Relaxed structures from a DFT study of CH3 adsorbed on Rh(111)

They can include metastable forms and reference structures, such as a clean host or a free molecule. Learned potentials proposed many of the starting structures, and made any amorphous part.

A slab (CH3Rh64), relaxed in rev-vdW-DF2 with the first 32 atoms held:
68
Lattice="10.7803 0 0 -5.3901 9.336 0 0 0 22.5" pbc="T T F"
Rh 0 1.556 6
Rh 2.695 1.556 6
Rh 5.39 1.556 6
Rh 8.085 1.556 6
Rh -1.347 3.89 6
Rh 1.347 3.89 6
Rh 4.043 3.89 6
Rh 6.738 3.89 6
Rh -2.695 6.224 6
Rh 0 6.224 6
Rh 2.695 6.224 6
Rh 5.39 6.224 6
Rh -4.043 8.558 6
Rh -1.348 8.558 6
Rh 1.348 8.558 6
Rh 4.043 8.558 6
Rh 1.347 0.778 8.2
Rh 4.043 0.778 8.2
Rh 6.738 0.778 8.2
Rh 9.433 0.778 8.2
Rh 0 3.112 8.2
Rh 2.695 3.112 8.2
Rh 5.39 3.112 8.2
Rh 8.085 3.112 8.2
Rh -1.347 5.446 8.2
Rh 1.347 5.446 8.2
Rh 4.043 5.446 8.2
Rh 6.738 5.446 8.2
Rh -2.695 7.78 8.2
Rh 0 7.78 8.2
Rh 2.695 7.78 8.2
Rh 5.39 7.78 8.2
Rh 2.689 0.001 10.365
Rh 5.385 0.003 10.364
Rh 8.081 0.002 10.364
Rh 10.777 0.003 10.364
Rh 1.343 2.337 10.364
Rh 4.039 2.338 10.365
Rh 6.734 2.346 10.383
Rh 9.426 2.339 10.364
Rh -0.008 4.671 10.364
Rh 2.691 4.67 10.363
Rh 5.386 4.672 10.367
Rh 8.078 4.672 10.366
Rh -1.36 6.999 10.383
Rh 1.344 7.005 10.364
Rh 4.048 6.999 10.38
Rh 6.732 7.003 10.367
Rh -0.009 1.56 12.53
Rh 2.69 1.559 12.53
Rh 5.382 1.555 12.53
Rh 8.08 1.556 12.53
Rh -1.325 3.877 12.528
Rh 1.34 3.896 12.53
Rh 4.005 3.878 12.527
Rh -0.002 6.229 12.53
Rh 2.683 6.228 12.531
Rh -4.051 8.596 12.527
Rh -1.351 8.565 12.53
Rh 1.342 8.561 12.531
Rh 4.033 8.566 12.531
Rh 6.733 3.876 12.57
Rh -2.686 6.235 12.57
Rh 5.364 6.239 12.577
C 6.718 5.457 14.19
H 6.718 4.422 14.627
H -3.165 5.976 14.625
H 5.822 5.975 14.63

A slab (CH3Rh64), relaxed in rev-vdW-DF2 with the first 32 atoms held:
68
Lattice="10.7803 0 0 -5.3901 9.336 0 0 0 22.5" pbc="T T F"
Rh 0 1.556 6
Rh 2.695 1.556 6
Rh 5.39 1.556 6
Rh 8.085 1.556 6
Rh -1.347 3.89 6
Rh 1.347 3.89 6
Rh 4.043 3.89 6
Rh 6.738 3.89 6
Rh -2.695 6.224 6
Rh 0 6.224 6
Rh 2.695 6.224 6
Rh 5.39 6.224 6
Rh -4.043 8.558 6
Rh -1.348 8.558 6
Rh 1.348 8.558 6
Rh 4.043 8.558 6
Rh 1.347 0.778 8.2
Rh 4.043 0.778 8.2
Rh 6.738 0.778 8.2
Rh 9.433 0.778 8.2
Rh 0 3.112 8.2
Rh 2.695 3.112 8.2
Rh 5.39 3.112 8.2
Rh 8.085 3.112 8.2
Rh -1.347 5.446 8.2
Rh 1.347 5.446 8.2
Rh 4.043 5.446 8.2
Rh 6.738 5.446 8.2
Rh -2.695 7.78 8.2
Rh 0 7.78 8.2
Rh 2.695 7.78 8.2
Rh 5.39 7.78 8.2
Rh 8.08 0.003 10.364
Rh 1.342 2.337 10.365
Rh 4.038 2.337 10.365
Rh 6.735 2.342 10.367
Rh 9.424 2.342 10.367
Rh -2.7 4.683 10.379
Rh -0.009 4.673 10.364
Rh 2.69 4.672 10.365
Rh 5.39 4.673 10.363
Rh -4.039 7 10.381
Rh -1.363 6.999 10.379
Rh 1.337 7.005 10.367
Rh 4.043 7.005 10.367
Rh -2.7 9.334 10.363
Rh -0.008 9.334 10.367
Rh 5.388 9.334 10.367
Rh -0.009 1.562 12.531
Rh 2.688 1.563 12.53
Rh 5.383 1.559 12.534
Rh 8.077 1.558 12.532
Rh -1.349 3.886 12.528
Rh 1.342 3.893 12.531
Rh 4.033 3.892 12.53
Rh 6.725 3.888 12.527
Rh 0.002 6.227 12.529
Rh 2.687 6.229 12.531
Rh 5.37 6.228 12.53
Rh -4.056 8.573 12.53
Rh -1.353 8.57 12.527
Rh 1.342 8.564 12.532
Rh 4.03 8.565 12.532
Rh -2.702 6.228 12.65
C -2.757 6.261 14.736
H -2.883 5.228 15.092
H -1.805 6.677 15.095
H -3.598 6.885 15.069

A slab (CH3Rh64), relaxed in rev-vdW-DF2 with the first 32 atoms held:
68
Lattice="10.7803 0 0 -5.3901 9.336 0 0 0 22.5" pbc="T T F"
Rh 0 1.556 6
Rh 2.695 1.556 6
Rh 5.39 1.556 6
Rh 8.085 1.556 6
Rh -1.347 3.89 6
Rh 1.347 3.89 6
Rh 4.043 3.89 6
Rh 6.738 3.89 6
Rh -2.695 6.224 6
Rh 0 6.224 6
Rh 2.695 6.224 6
Rh 5.39 6.224 6
Rh -4.043 8.558 6
Rh -1.348 8.558 6
Rh 1.348 8.558 6
Rh 4.043 8.558 6
Rh 1.347 0.778 8.2
Rh 4.043 0.778 8.2
Rh 6.738 0.778 8.2
Rh 9.433 0.778 8.2
Rh 0 3.112 8.2
Rh 2.695 3.112 8.2
Rh 5.39 3.112 8.2
Rh 8.085 3.112 8.2
Rh -1.347 5.446 8.2
Rh 1.347 5.446 8.2
Rh 4.043 5.446 8.2
Rh 6.738 5.446 8.2
Rh -2.695 7.78 8.2
Rh 0 7.78 8.2
Rh 2.695 7.78 8.2
Rh 5.39 7.78 8.2
Rh 2.69 0.003 10.364
Rh 5.384 0.009 10.375
Rh 8.082 0.009 10.371
Rh 10.774 0.003 10.363
Rh 1.342 2.336 10.367
Rh 4.043 2.332 10.373
Rh 6.732 2.337 10.356
Rh 9.423 2.333 10.371
Rh -0.008 4.669 10.36
Rh 2.696 4.668 10.358
Rh 5.393 4.668 10.373
Rh 8.074 4.669 10.376
Rh -1.356 7.006 10.364
Rh 1.343 7.009 10.36
Rh 4.038 7.006 10.367
Rh 6.733 7.005 10.364
Rh -0.003 1.557 12.531
Rh 2.684 1.557 12.53
Rh -1.328 3.907 12.519
Rh 1.34 3.896 12.526
Rh 4.008 3.91 12.522
Rh -2.703 6.234 12.53
Rh -0.006 6.228 12.526
Rh 2.686 6.228 12.526
Rh 5.384 6.233 12.53
Rh 1.343 8.533 12.519
Rh -4.051 8.563 12.531
Rh -1.36 8.56 12.53
Rh 4.041 8.56 12.531
Rh 5.379 1.561 12.585
Rh 8.083 1.558 12.592
Rh 6.727 3.897 12.586
C 6.744 2.331 14.214
H 5.847 1.811 14.649
H 7.641 1.814 14.656
H 6.743 3.366 14.651

A slab (CH3Rh64), relaxed in rev-vdW-DF2 with the first 32 atoms held:
68
Lattice="10.7803 0 0 -5.3901 9.336 0 0 0 22.5" pbc="T T F"
Rh 0 1.556 6
Rh 2.695 1.556 6
Rh 5.39 1.556 6
Rh 8.085 1.556 6
Rh -1.347 3.89 6
Rh 1.347 3.89 6
Rh 4.043 3.89 6
Rh 6.738 3.89 6
Rh -2.695 6.224 6
Rh 0 6.224 6
Rh 2.695 6.224 6
Rh 5.39 6.224 6
Rh -4.043 8.558 6
Rh -1.348 8.558 6
Rh 1.348 8.558 6
Rh 4.043 8.558 6
Rh 1.347 0.778 8.2
Rh 4.043 0.778 8.2
Rh 6.738 0.778 8.2
Rh 9.433 0.778 8.2
Rh 0 3.112 8.2
Rh 2.695 3.112 8.2
Rh 5.39 3.112 8.2
Rh 8.085 3.112 8.2
Rh -1.347 5.446 8.2
Rh 1.347 5.446 8.2
Rh 4.043 5.446 8.2
Rh 6.738 5.446 8.2
Rh -2.695 7.78 8.2
Rh 0 7.78 8.2
Rh 2.695 7.78 8.2
Rh 5.39 7.78 8.2
Rh 2.689 0.009 10.375
Rh 5.386 0.009 10.371
Rh 8.079 0.004 10.363
Rh 10.775 0.003 10.364
Rh 1.349 2.331 10.373
Rh 4.038 2.336 10.356
Rh 6.728 2.333 10.37
Rh 9.427 2.336 10.367
Rh 0 4.668 10.358
Rh 2.698 4.668 10.373
Rh 5.378 4.669 10.376
Rh 8.077 4.669 10.359
Rh -1.352 7.009 10.36
Rh 1.343 7.006 10.367
Rh 4.038 7.005 10.364
Rh 6.73 7.006 10.364
Rh -0.011 1.556 12.53
Rh 8.081 1.557 12.531
Rh -1.355 3.896 12.526
Rh 1.313 3.91 12.523
Rh 6.757 3.907 12.519
Rh -2.701 6.228 12.526
Rh -0.009 6.228 12.526
Rh 2.689 6.233 12.53
Rh 5.383 6.234 12.53
Rh -1.352 8.533 12.519
Rh -4.055 8.56 12.53
Rh 1.345 8.561 12.531
Rh 4.035 8.563 12.53
Rh 2.683 1.561 12.585
Rh 5.388 1.558 12.592
Rh 4.033 3.897 12.585
C 4.049 2.328 14.216
H 3.149 1.812 14.65
H 4.047 3.369 14.645
H 4.944 1.812 14.662
